Relaxed surfaces of MnNi2 (Immm)

Miller indices refer to the conventional cell with roughly a = 2.6 Å, b = 3.5 Å, c = 7.6 Å. A slab's termination, or an adsorbate's site, needn't be the most stable one. Unless it was free, the lattice is the bulk crystal's, which may come from another functional.

A (110) slab (24 Mn and 48 Ni atoms), relaxed in r2SCAN:
72
Lattice="7.5123 0 0 -0.1487 8.7933 0 0 0 24.6617" pbc="T T F"
Mn 0.021 0.008 6.98
Mn 3.721 2.176 7.028
Mn -0.053 4.405 6.98
Mn 3.646 6.573 7.028
Ni 5.048 0.02 7.24
Ni 6.294 2.242 7.241
Ni 4.974 4.417 7.24
Ni 6.219 6.639 7.241
Ni 1.25 2.235 7.263
Ni 2.48 4.39 7.268
Ni 1.176 6.631 7.263
Ni 2.405 8.787 7.268
Mn 1.298 0.787 9.247
Ni 3.842 0.776 9.228
Ni 6.325 0.78 9.215
Ni 0.019 3.01 9.229
Ni 2.529 3.004 9.247
Mn 5 2.964 9.196
Mn 1.224 5.184 9.247
Ni 3.768 5.173 9.228
Ni 6.25 5.177 9.215
Ni -0.055 7.407 9.229
Ni 2.455 7.4 9.247
Mn 4.925 7.36 9.196
Ni 0.112 1.605 11.3
Mn 2.617 1.557 11.275
Ni 5.137 1.58 11.298
Ni 1.357 3.744 11.302
Ni 3.842 3.77 11.291
Mn 6.359 3.791 11.313
Ni 0.038 6.002 11.3
Mn 2.542 5.954 11.275
Ni 5.063 5.977 11.298
Ni 1.283 8.141 11.302
Ni 3.768 8.167 11.291
Mn 6.285 8.187 11.313
Mn 0.218 0.153 13.348
Mn 0.144 4.55 13.348
Ni 2.735 0.174 13.371
Ni 5.22 0.2 13.36
Ni 6.465 2.338 13.362
Ni 1.441 2.364 13.364
Mn 3.961 2.387 13.387
Ni 2.661 4.57 13.371
Ni 5.146 4.596 13.36
Ni 6.391 6.735 13.362
Ni 1.366 6.761 13.364
Mn 3.886 6.783 13.387
Ni 4.049 0.94 15.414
Ni 6.559 0.934 15.432
Ni 0.253 3.164 15.447
Ni 2.736 3.168 15.434
Mn 5.28 3.157 15.414
Ni 3.974 5.337 15.414
Ni 6.484 5.331 15.432
Ni 0.179 7.56 15.447
Ni 2.661 7.564 15.434
Mn 5.205 7.554 15.414
Mn 1.578 0.98 15.466
Mn 1.503 5.377 15.466
Ni 0.284 1.702 17.421
Ni 5.327 1.709 17.399
Ni 1.529 3.923 17.421
Ni 4.023 3.951 17.394
Ni 0.209 6.098 17.421
Ni 5.253 6.106 17.399
Ni 1.455 8.32 17.421
Ni 3.949 8.347 17.394
Mn 2.857 1.768 17.634
Mn 2.782 6.165 17.634
Mn 6.556 3.936 17.682
Mn 6.482 8.333 17.682

A (013) slab (24 Mn and 48 Ni atoms), relaxed in r2SCAN:
72
Lattice="7.5123 0 0 -2.2503 8.8506 0 0 0 24.5982" pbc="T T F"
Mn 1.369 0.687 7.11
Mn 4 5.112 7.11
Ni 3.902 0.596 7.211
Ni 6.361 0.662 7.194
Ni 0.138 2.889 7.18
Mn 2.663 2.854 7.151
Ni 5.182 2.859 7.198
Ni -0.979 5.021 7.211
Ni 1.48 5.088 7.194
Ni 0.301 7.284 7.198
Ni 2.769 7.314 7.18
Mn 5.294 7.279 7.151
Ni 1.493 2.056 9.227
Ni 3.985 2.061 9.206
Mn 6.501 2.099 9.227
Mn 0.293 4.254 9.231
Ni 2.801 4.293 9.211
Ni 5.292 4.308 9.162
Ni -0.896 6.486 9.206
Mn 1.62 6.524 9.227
Ni 4.124 6.482 9.227
Ni -2.08 8.719 9.211
Ni 0.411 8.734 9.162
Mn 2.924 8.679 9.231
Ni 0.264 1.301 11.256
Mn 2.769 1.267 11.269
Ni 5.284 1.292 11.276
Ni 1.589 3.494 11.273
Mn 4.108 3.529 11.259
Ni 6.616 3.496 11.303
Ni 0.403 5.718 11.276
Ni 2.895 5.727 11.256
Mn 5.4 5.692 11.269
Ni 1.735 7.921 11.303
Ni 4.22 7.919 11.273
Mn -0.774 7.955 11.259
Ni 1.577 0.496 13.342
Ni 4.069 0.505 13.322
Mn 6.584 0.53 13.33
Mn 0.364 2.693 13.339
Ni 2.883 2.729 13.325
Ni 5.367 2.727 13.296
Ni -0.812 4.93 13.322
Ni 4.208 4.921 13.342
Mn 1.703 4.956 13.33
Mn 2.995 7.118 13.339
Ni 0.486 7.152 13.296
Ni 5.514 7.154 13.325
Ni 1.671 1.929 15.388
Ni 6.692 1.914 15.436
Mn 4.179 1.969 15.367
Mn 5.483 4.124 15.371
Ni 0.486 4.162 15.392
Ni 2.978 4.166 15.371
Ni 1.81 6.339 15.436
Mn -0.703 6.394 15.367
Ni 4.302 6.355 15.388
Mn 0.601 8.549 15.371
Ni -1.903 8.592 15.371
Ni 3.117 8.587 15.392
Ni 2.992 1.135 17.404
Ni 5.45 1.202 17.387
Ni 4.333 3.334 17.418
Ni -0.711 3.364 17.4
Mn 1.808 3.369 17.448
Ni 0.569 5.627 17.387
Ni 5.623 5.56 17.404
Ni -0.548 7.759 17.418
Ni 1.92 7.789 17.4
Mn 4.439 7.794 17.448
Mn 0.472 1.111 17.488
Mn 3.103 5.536 17.488

A (001) slab (12 Mn and 24 Ni atoms), relaxed in r2SCAN:
36
Lattice="3.4695 0 0 0 10.2967 0 0 0 25.7666" pbc="T T F"
Mn 0 2.473 7.172
Mn 0 5.317 7.211
Ni 1.735 3.877 8.309
Ni 1.735 1.276 8.509
Ni 1.735 6.466 8.525
Ni 1.735 9.003 8.499
Ni 0 0.019 9.631
Ni 0 7.752 9.591
Ni 0 2.582 9.658
Ni 0 5.169 9.688
Mn 1.735 8.998 10.949
Mn 1.735 1.341 10.989
Mn 1.735 3.861 10.958
Mn 1.735 6.487 11.009
Ni 0 0.024 12.233
Ni 0 5.176 12.232
Ni 0 2.608 12.279
Ni 0 7.758 12.269
Ni 1.735 1.33 13.534
Ni 1.735 3.892 13.498
Ni 1.735 6.474 13.535
Ni 1.735 9.042 13.487
Mn 0 0.012 14.777
Mn 0 2.652 14.817
Mn 0 5.163 14.758
Mn 0 7.789 14.809
Ni 1.735 1.335 16.135
Ni 1.735 6.482 16.078
Ni 1.735 9.068 16.109
Ni 1.735 3.898 16.175
Ni 0 5.185 17.241
Ni 0 0.078 17.258
Ni 0 2.648 17.268
Ni 0 7.773 17.458
Mn 1.735 6.333 18.555
Mn 1.735 9.177 18.595

A (103) slab (8 Mn and 16 Ni atoms), relaxed in r2SCAN:
24
Lattice="3.4695 0 0 -1.7347 5.4177 0 0 0 27.0472" pbc="T T F"
Mn 1.735 5.389 6.982
Ni 1.735 1.932 7.221
Ni 0 3.57 7.315
Ni 1.735 0.024 8.899
Mn 0 1.79 9.009
Ni 1.735 3.68 8.976
Ni 0 0.038 10.796
Ni 1.735 1.818 10.819
Mn 0 3.628 10.771
Mn 1.735 0.071 12.633
Ni 0 1.883 12.601
Ni 1.735 3.662 12.611
Ni 0 0.051 14.446
Mn 1.735 1.863 14.413
Ni 0 3.69 14.436
Ni 1.735 0.116 16.227
Ni 0 1.896 16.251
Mn 1.735 3.723 16.275
Mn 0 0.144 18.037
Ni 1.735 1.909 18.147
Ni 0 3.671 18.07
Ni 1.735 3.781 19.731
Ni 1.735 0.002 19.826
Mn 0 1.962 20.065
